Relaxed surfaces of La3Pd3Bi4 (I-43d)

Miller indices refer to the conventional cell with roughly a = 10.2 Å. A slab's termination, or an adsorbate's site, needn't be the most stable one. Unless it was free, the lattice is the bulk crystal's, which may come from another functional.

A (110) slab with H added as an adsorbate (16 Bi, 1 H, 12 La and 12 Pd atoms), relaxed in r2SCAN with the first 21 atoms held:
41
Lattice="8.8514 0 0 -2.9505 8.3452 0 0 0 30.0944" pbc="T T F"
Bi 3.284 8.315 6.957
Bi 2.519 3.429 7.596
Pd 5.093 2.352 7.69
La 5.103 5.53 7.745
Pd 2.216 6.099 8.326
La -0.593 2.21 8.567
Bi -0.539 5.617 8.787
La 3.631 0.489 9.37
Pd -2.245 7.747 9.464
Bi 3.858 7.73 10.073
Bi 5.367 3.472 10.272
Pd -0.752 3.764 11.036
La 2.169 4.766 11.069
Bi 0.958 1.498 11.419
Pd 3.649 2.101 12.017
La -2.205 6.323 11.994
Bi 1.008 7.693 12.613
La 6.632 1.617 12.911
Pd 3.654 6.822 12.952
Bi -0.015 4.225 13.829
Bi 4.411 4.225 13.765
Pd -0.771 6.82 14.64
La 2.214 1.627 14.693
Bi 5.437 7.706 14.958
Pd 8.059 2.107 15.569
La 2.232 6.335 15.592
Bi 5.356 1.518 16.2
La 6.596 4.779 16.51
Pd 3.654 3.774 16.572
Bi 0.924 3.473 17.31
Bi -0.505 7.725 17.52
Pd 2.207 7.791 18.14
La 8.089 0.477 18.194
Bi 3.957 5.697 18.744
La 3.869 2.348 19.15
Pd 6.705 5.959 19.241
Bi 7.118 3.315 19.932
La 0.819 5.518 19.903
Pd 0.911 2.473 20.024
Bi -1.156 8.249 20.518
H 2.19 3.499 20.57

A (110) slab with H added as an adsorbate (16 Bi, 1 H, 12 La and 12 Pd atoms), relaxed in r2SCAN with the first 21 atoms held:
41
Lattice="8.8514 0 0 -2.9505 8.3452 0 0 0 30.0944" pbc="T T F"
Bi 3.284 8.315 6.957
Bi 2.519 3.429 7.596
Pd 5.093 2.352 7.69
La 5.103 5.53 7.745
Pd 2.216 6.099 8.326
La -0.593 2.21 8.567
Bi -0.539 5.617 8.787
La 3.631 0.489 9.37
Pd -2.245 7.747 9.464
Bi 3.858 7.73 10.073
Bi 5.367 3.472 10.272
Pd -0.752 3.764 11.036
La 2.169 4.766 11.069
Bi 0.958 1.498 11.419
Pd 3.649 2.101 12.017
La -2.205 6.323 11.994
Bi 1.008 7.693 12.613
La 6.632 1.617 12.911
Pd 3.654 6.822 12.952
Bi -0.015 4.225 13.829
Bi 4.411 4.225 13.765
La 2.192 1.617 14.682
Pd -0.777 6.829 14.661
Bi 5.419 7.705 14.996
Pd 8.066 2.12 15.591
La 2.223 6.33 15.619
Bi 5.357 1.484 16.155
Pd 3.694 3.759 16.524
La 6.616 4.764 16.531
Bi 0.97 3.499 17.316
Bi -0.468 7.781 17.464
La 7.996 0.562 18.283
Pd 2.179 7.868 18.43
Bi 3.944 5.616 18.712
La 3.941 2.273 19.107
Pd -2.173 6.258 19.223
H 5.85 0.614 19.538
La 0.765 5.635 19.822
Pd 0.657 2.454 19.903
Bi 6.971 3.606 19.991
Bi 1.829 0.081 20.586

A (110) slab with H added as an adsorbate (16 Bi, 1 H, 12 La and 12 Pd atoms), relaxed in r2SCAN with the first 21 atoms held:
41
Lattice="8.8514 0 0 -2.9505 8.3452 0 0 0 30.0944" pbc="T T F"
Bi 3.284 8.315 6.957
Bi 2.519 3.429 7.596
Pd 5.093 2.352 7.69
La 5.103 5.53 7.745
Pd 2.216 6.099 8.326
La -0.593 2.21 8.567
Bi -0.539 5.617 8.787
La 3.631 0.489 9.37
Pd -2.245 7.747 9.464
Bi 3.858 7.73 10.073
Bi 5.367 3.472 10.272
Pd -0.752 3.764 11.036
La 2.169 4.766 11.069
Bi 0.958 1.498 11.419
Pd 3.649 2.101 12.017
La -2.205 6.323 11.994
Bi 1.008 7.693 12.613
La 6.632 1.617 12.911
Pd 3.654 6.822 12.952
Bi -0.015 4.225 13.829
Bi 4.411 4.225 13.765
Pd -0.77 6.823 14.639
La 2.198 1.637 14.701
Bi 5.438 7.694 14.983
Pd 8.086 2.111 15.609
La 2.216 6.302 15.615
Bi 5.38 1.506 16.172
Pd 3.707 3.802 16.541
La 6.626 4.757 16.54
Bi 0.992 3.448 17.402
Bi -0.566 7.757 17.502
Pd 2.175 7.76 18.14
La 8.049 0.507 18.213
Bi 3.897 5.644 18.803
La 3.813 2.242 19.022
Pd 6.654 6.196 19.275
La 0.66 5.534 19.83
Pd 0.469 2.338 20.002
Bi 6.797 3.543 20.099
Bi 1.876 0.029 20.622
H -0.345 1.743 21.228

A (110) slab with CO added as an adsorbate (16 Bi, 1 C, 12 La, 1 O and 12 Pd atoms), relaxed in r2SCAN with the first 21 atoms held:
42
Lattice="8.8514 0 0 -2.9505 8.3452 0 0 0 30.0944" pbc="T T F"
Bi 3.284 8.315 6.957
Bi 2.519 3.429 7.596
Pd 5.093 2.352 7.69
La 5.103 5.53 7.745
Pd 2.216 6.099 8.326
La -0.593 2.21 8.567
Bi -0.539 5.617 8.787
La 3.631 0.489 9.37
Pd -2.245 7.747 9.464
Bi 3.858 7.73 10.073
Bi 5.367 3.472 10.272
Pd -0.752 3.764 11.036
La 2.169 4.766 11.069
Bi 0.958 1.498 11.419
Pd 3.649 2.101 12.017
La -2.205 6.323 11.994
Bi 1.008 7.693 12.613
La 6.632 1.617 12.911
Pd 3.654 6.822 12.952
Bi -0.015 4.225 13.829
Bi 4.411 4.225 13.765
La 2.211 1.629 14.713
Pd -0.766 6.83 14.651
Bi 5.429 7.708 14.974
Pd -0.716 2.134 15.608
La 2.216 6.283 15.595
Bi 5.408 1.472 16.155
La 6.614 4.752 16.488
Pd 3.698 3.728 16.556
Bi 0.949 3.431 17.509
Bi -0.518 7.723 17.493
Pd 2.24 7.754 18.106
La 8.109 0.476 18.222
Bi 3.928 5.602 18.762
La 3.869 2.198 19.061
Pd 6.664 6.008 19.209
Bi 7.096 3.345 19.839
La 0.767 5.658 19.918
Pd 0.981 2.504 20.288
Bi -1.243 8.23 20.573
C 1.61 3.583 21.703
O 1.763 4.434 22.482

A (110) slab with CO added as an adsorbate (16 Bi, 1 C, 12 La, 1 O and 12 Pd atoms), relaxed in r2SCAN with the first 21 atoms held:
42
Lattice="8.8514 0 0 -2.9505 8.3452 0 0 0 30.0944" pbc="T T F"
Bi 3.284 8.315 6.957
Bi 2.519 3.429 7.596
Pd 5.093 2.352 7.69
La 5.103 5.53 7.745
Pd 2.216 6.099 8.326
La -0.593 2.21 8.567
Bi -0.539 5.617 8.787
La 3.631 0.489 9.37
Pd -2.245 7.747 9.464
Bi 3.858 7.73 10.073
Bi 5.367 3.472 10.272
Pd -0.752 3.764 11.036
La 2.169 4.766 11.069
Bi 0.958 1.498 11.419
Pd 3.649 2.101 12.017
La -2.205 6.323 11.994
Bi 1.008 7.693 12.613
La 6.632 1.617 12.911
Pd 3.654 6.822 12.952
Bi -0.015 4.225 13.829
Bi 4.411 4.225 13.765
Pd -0.771 6.829 14.647
La 2.214 1.625 14.71
Bi 5.428 7.703 14.978
Pd -0.728 2.125 15.596
La 2.213 6.284 15.6
Bi 5.41 1.481 16.165
La 6.618 4.757 16.497
Pd 3.701 3.737 16.557
Bi 0.961 3.435 17.453
Bi -0.523 7.72 17.51
Pd 2.229 7.756 18.108
La 8.111 0.488 18.231
Bi 3.922 5.621 18.771
La 3.864 2.218 19.065
Pd 6.666 5.996 19.229
Bi 7.062 3.332 19.878
La 0.748 5.604 19.902
Pd 0.96 2.539 20.264
Bi -1.227 8.238 20.574
C 1.852 3.31 21.754
O 2.355 3.554 22.764

A (110) slab (16 Bi, 12 La and 12 Pd atoms), relaxed in r2SCAN with the first 21 atoms held:
40
Lattice="8.8514 0 0 -2.9505 8.3452 0 0 0 30.0944" pbc="T T F"
Bi 3.284 8.315 6.957
Bi 2.519 3.429 7.596
Pd 5.093 2.352 7.69
La 5.103 5.53 7.745
Pd 2.216 6.099 8.326
La -0.593 2.21 8.567
Bi -0.539 5.617 8.787
La 3.631 0.489 9.37
Pd -2.245 7.747 9.464
Bi 3.858 7.73 10.073
Bi 5.367 3.472 10.272
Pd -0.752 3.764 11.036
La 2.169 4.766 11.069
Bi 0.958 1.498 11.419
Pd 3.649 2.101 12.017
La -2.205 6.323 11.994
Bi 1.008 7.693 12.613
La 6.632 1.617 12.911
Pd 3.654 6.822 12.952
Bi -0.015 4.225 13.829
Bi 4.411 4.225 13.765
La 2.213 1.615 14.693
Pd -0.767 6.816 14.652
Bi 5.439 7.69 14.984
Pd 8.084 2.102 15.58
La 2.223 6.317 15.61
Bi 5.389 1.48 16.173
La 6.603 4.752 16.54
Pd 3.686 3.752 16.561
Bi 0.956 3.464 17.338
Bi -0.567 7.719 17.527
Pd 2.178 7.742 18.144
La 8.058 0.477 18.229
Bi 3.884 5.607 18.81
La 3.845 2.197 19.033
Pd 6.631 6.1 19.276
Pd 0.673 2.343 19.908
La 0.675 5.518 19.866
Bi 6.951 3.42 19.986
Bi -1.135 8.305 20.643
